Relaxed surfaces of Bi2TiO5 (Cmc21)

Miller indices refer to the conventional cell with roughly a = 15.8 Å, b = 5.6 Å, c = 5.5 Å. A slab's termination, or an adsorbate's site, needn't be the most stable one. Unless it was free, the lattice is the bulk crystal's, which may come from another functional.

A (110) slab (8 Bi, 20 O and 4 Ti atoms), relaxed in r2SCAN+rVV10 with the first 14 atoms held:
32
Lattice="5.4809 0 0 0 8.3876 0 0 0 24.7078" pbc="T T F"
Bi 0.025 2.141 10.357
Ti 2.918 7.822 10.736
O 1.548 3.668 10.953
O 3.316 1.144 11.065
O 4.289 3.741 11.162
Bi 0.025 5.468 12.128
O 3.316 6.689 12.059
O 0.576 1.698 12.649
Bi 2.766 2.919 12.58
O 1.548 4.647 13.545
O 0.576 7.244 13.643
O 4.289 4.72 13.755
Ti 0.178 0.566 13.971
Bi 2.766 6.246 14.351
Bi 2.533 1.529 7.322
O 1.135 0.059 7.887
O 1.328 2.964 8.169
O 3.862 2.416 8.668
O 0.782 5.584 8.802
Ti 0.3 7.248 8.978
Bi 2.658 4.319 9.187
O 3.928 7.387 9.242
O 1.066 7.723 10.573
O 3.806 0.665 14.135
O 1.188 1.001 15.466
Bi 5.398 4.068 15.521
Ti 3.04 1.139 15.73
O 3.522 2.804 15.906
O 1.122 5.972 16.039
O 4.068 5.424 16.539
O 3.875 8.328 16.821
Bi 5.274 6.858 17.386

A (110) slab (12 Bi, 30 O and 6 Ti atoms), relaxed in r2SCAN+rVV10 with the first 20 atoms held:
48
Lattice="5.4809 0 0 0 8.3876 0 0 0 30.8429" pbc="T T F"
O 3.316 6.689 12.512
Bi 0.025 5.468 12.58
Bi 2.766 2.919 13.033
O 0.576 1.698 13.101
O 1.548 4.647 13.998
O 0.576 7.244 14.096
O 4.289 4.72 14.208
Ti 0.178 0.566 14.424
Bi 2.766 6.246 14.804
O 3.891 0.747 14.94
O 1.151 1.084 15.903
Bi 0.025 3.972 16.039
Ti 2.918 1.264 16.419
O 1.548 5.498 16.635
O 3.316 2.974 16.747
O 4.289 5.571 16.845
O 3.316 0.132 17.742
Bi 0.025 7.299 17.81
O 0.576 3.528 18.331
Bi 2.766 4.75 18.263
Bi 0.376 3.987 7.444
O 0.655 5.974 8.032
O 2.081 3.374 8.351
O 0.225 0.668 8.496
Ti 0.21 7.456 9.078
O 4.758 3.57 9.164
Bi 2.939 4.596 9.844
O 4.003 7.159 9.809
Bi 0.002 2.092 10.717
O 1.231 7.509 10.654
Ti 2.965 7.818 11.158
O 1.591 3.642 11.341
O 3.399 1.164 11.461
O 4.247 3.752 11.632
O 1.506 6.465 19.21
O 0.658 0.666 19.382
O 4.331 6.576 19.502
Ti 0.224 2.4 19.685
Bi 2.742 8.126 20.126
O 3.972 2.709 20.189
O 1.263 3.059 21.034
Bi 0.198 5.622 20.999
O 2.017 6.648 21.678
Ti 2.951 2.762 21.764
O 2.966 1.162 22.347
O 4.821 6.844 22.492
O 3.396 4.244 22.811
Bi 3.117 6.231 23.399

A (110) slab (12 Bi, 30 O and 6 Ti atoms), relaxed in r2SCAN+rVV10 with the first 20 atoms held:
48
Lattice="5.4809 0 0 0 8.3876 0 0 0 29.9379" pbc="T T F"
Bi 0.025 5.468 12.128
O 3.316 6.689 12.059
O 0.576 1.698 12.649
Bi 2.766 2.919 12.58
O 1.548 4.647 13.545
O 0.576 7.244 13.643
O 4.289 4.72 13.755
Ti 0.178 0.566 13.971
Bi 2.766 6.246 14.351
O 3.891 0.747 14.488
O 1.151 1.084 15.45
Bi 0.025 3.972 15.587
Ti 2.918 1.264 15.967
O 1.548 5.498 16.183
O 3.316 2.974 16.295
O 4.289 5.571 16.393
O 3.316 0.132 17.289
Bi 0.025 7.299 17.358
Bi 2.766 4.75 17.81
O 0.576 3.528 17.879
Bi 2.473 1.483 7.241
O 1.031 0.055 7.78
O 1.299 3.055 7.846
O 3.569 2.162 8.869
O 0.782 5.614 8.875
Ti 0.324 7.292 8.995
Bi 2.569 4.266 9.09
O 3.972 7.465 9.314
Bi 5.334 2.032 10.388
O 1.133 7.879 10.54
Ti 2.971 7.875 10.804
O 1.592 3.626 10.87
O 4.3 3.731 11.159
O 3.578 1.058 11.419
O 0.838 0.773 18.519
O 1.56 6.487 18.779
Ti 0.23 2.343 19.134
O 4.333 6.592 19.068
O 3.874 2.339 19.398
Bi 2.594 8.186 19.55
O 1.231 2.753 20.624
Bi 5.309 5.952 20.848
Ti 3.064 2.925 20.943
O 3.522 4.604 21.063
O 0.828 8.056 21.069
O 4.039 7.163 22.092
O 3.772 1.776 22.158
Bi 5.214 0.347 22.697
